Relaxed crystal structures

Er2Rh9B6 (P6/mmm), relaxed in r2SCAN:
{"group": "P6/mmm", "cell": {"a": 5.547, "c": 8.521}, "sites": [["Er", "2e", 0, 0, 0.2051], ["Rh", "3f", 0.5, 0, 0], ["Rh", "6i", 0.5, 0, 0.3355], ["B", "2d", "1/3", "2/3", 0.5], ["B", "4h", "1/3", "2/3", 0.1676]]}

Er2RhB6 (Pbam), relaxed in r2SCAN:
{"group": "Pbam", "cell": {"a": 9.11, "b": 11.432, "c": 3.621}, "sites": [["Er", "4g", 0.8226, 0.0865, 0], ["Er", "4g", 0.4444, 0.1262, 0], ["Rh", "4g", 0.1395, 0.179, 0], ["B", "4h", 0.0531, 0.0661, 0.5], ["B", "4h", 0.249, 0.0797, 0.5], ["B", "4h", 0.2941, 0.2355, 0.5], ["B", "4h", 0.1334, 0.3158, 0.5], ["B", "4h", 0.4825, 0.2873, 0.5], ["B", "4h", 0.1112, 0.4697, 0.5]]}

Er5Rh2B8 (Immm), relaxed in r2SCAN:
{"group": "Immm", "cell": {"a": 3.251, "b": 3.786, "c": 31.518}, "sites": [["Er", "2a", 0, 0, 0], ["Er", "4j", 0.5, 0, 0.0897], ["Er", "4i", 0, 0, 0.1837], ["Rh", "4i", 0, 0, 0.2773], ["B", "4i", 0, 0, 0.47], ["B", "4j", 0.5, 0, 0.4405], ["B", "4j", 0.5, 0, 0.38], ["B", "4i", 0, 0, 0.3521]]}

Er5Rh2B8 (Cmmm), no spin, relaxed in r2SCAN:
{"group": "Cmmm", "cell": {"a": 3.28, "b": 31.73, "c": 3.802}, "sites": [["Er", "2a", 0, 0, 0], ["Er", "4i", 0, 0.1842, 0], ["Er", "4i", 0, 0.4107, 0], ["Rh", "4j", 0, 0.2817, 0.5], ["B", "4j", 0, 0.0592, 0.5], ["B", "4j", 0, 0.1186, 0.5], ["B", "4j", 0, 0.3534, 0.5], ["B", "4j", 0, 0.4704, 0.5]]}

Er3RhB4 (P-6m2), relaxed in r2SCAN:
{"group": "P-6m2", "cell": {"a": 3.27, "c": 11.766}, "sites": [["Er", "1a", 0, 0, 0], ["Er", "2g", 0, 0, 0.3228], ["Rh", "1d", "1/3", "2/3", 0.5], ["B", "2h", "1/3", "2/3", 0.1617], ["B", "2i", "2/3", "1/3", 0.1615]]}

Er5Rh2B8 (P-3m1), relaxed in r2SCAN:
{"group": "P-3m1", "cell": {"a": 3.257, "c": 21.268}, "sites": [["Er", "1a", 0, 0, 0], ["Er", "2c", 0, 0, 0.1794], ["Er", "2c", 0, 0, 0.3603], ["Rh", "2d", "1/3", "2/3", 0.4525], ["B", "2d", "1/3", "2/3", 0.0892], ["B", "2d", "1/3", "2/3", 0.9109], ["B", "2d", "1/3", "2/3", 0.2669], ["B", "2d", "1/3", "2/3", 0.7327]]}

RhB8 (P-3m1), relaxed in r2SCAN:
{"group": "P-3m1", "cell": {"a": 4.861, "c": 9.942}, "sites": [["Rh", "1b", 0, 0, 0.5], ["Rh", "2d", "1/3", "2/3", 0.575], ["B", "6i", 0.4517, 0.5483, 0.073], ["B", "6i", 0.2097, 0.7903, 0.3496], ["B", "6i", 0.5307, 0.4693, 0.2387], ["B", "6i", 0.1356, 0.8644, 0.1788]]}

Er3RhB4 (Pmmm), relaxed in r2SCAN:
{"group": "Pmmm", "cell": {"a": 3.263, "b": 3.703, "c": 9.012}, "sites": [["Er", "1a", 0, 0, 0], ["Er", "2s", 0.5, 0, 0.3226], ["Rh", "1g", 0, 0.5, 0.5], ["B", "2t", 0.5, 0.5, 0.1048], ["B", "2r", 0, 0.5, 0.2028]]}

Er3RhB4 (Pmmm), relaxed in PBEsol:
{"group": "Pmmm", "cell": {"a": 3.246, "b": 3.673, "c": 8.906}, "sites": [["Er", "1a", 0, 0, 0], ["Er", "2s", 0.5, 0, 0.3227], ["Rh", "1g", 0, 0.5, 0.5], ["B", "2t", 0.5, 0.5, 0.1052], ["B", "2r", 0, 0.5, 0.2045]]}
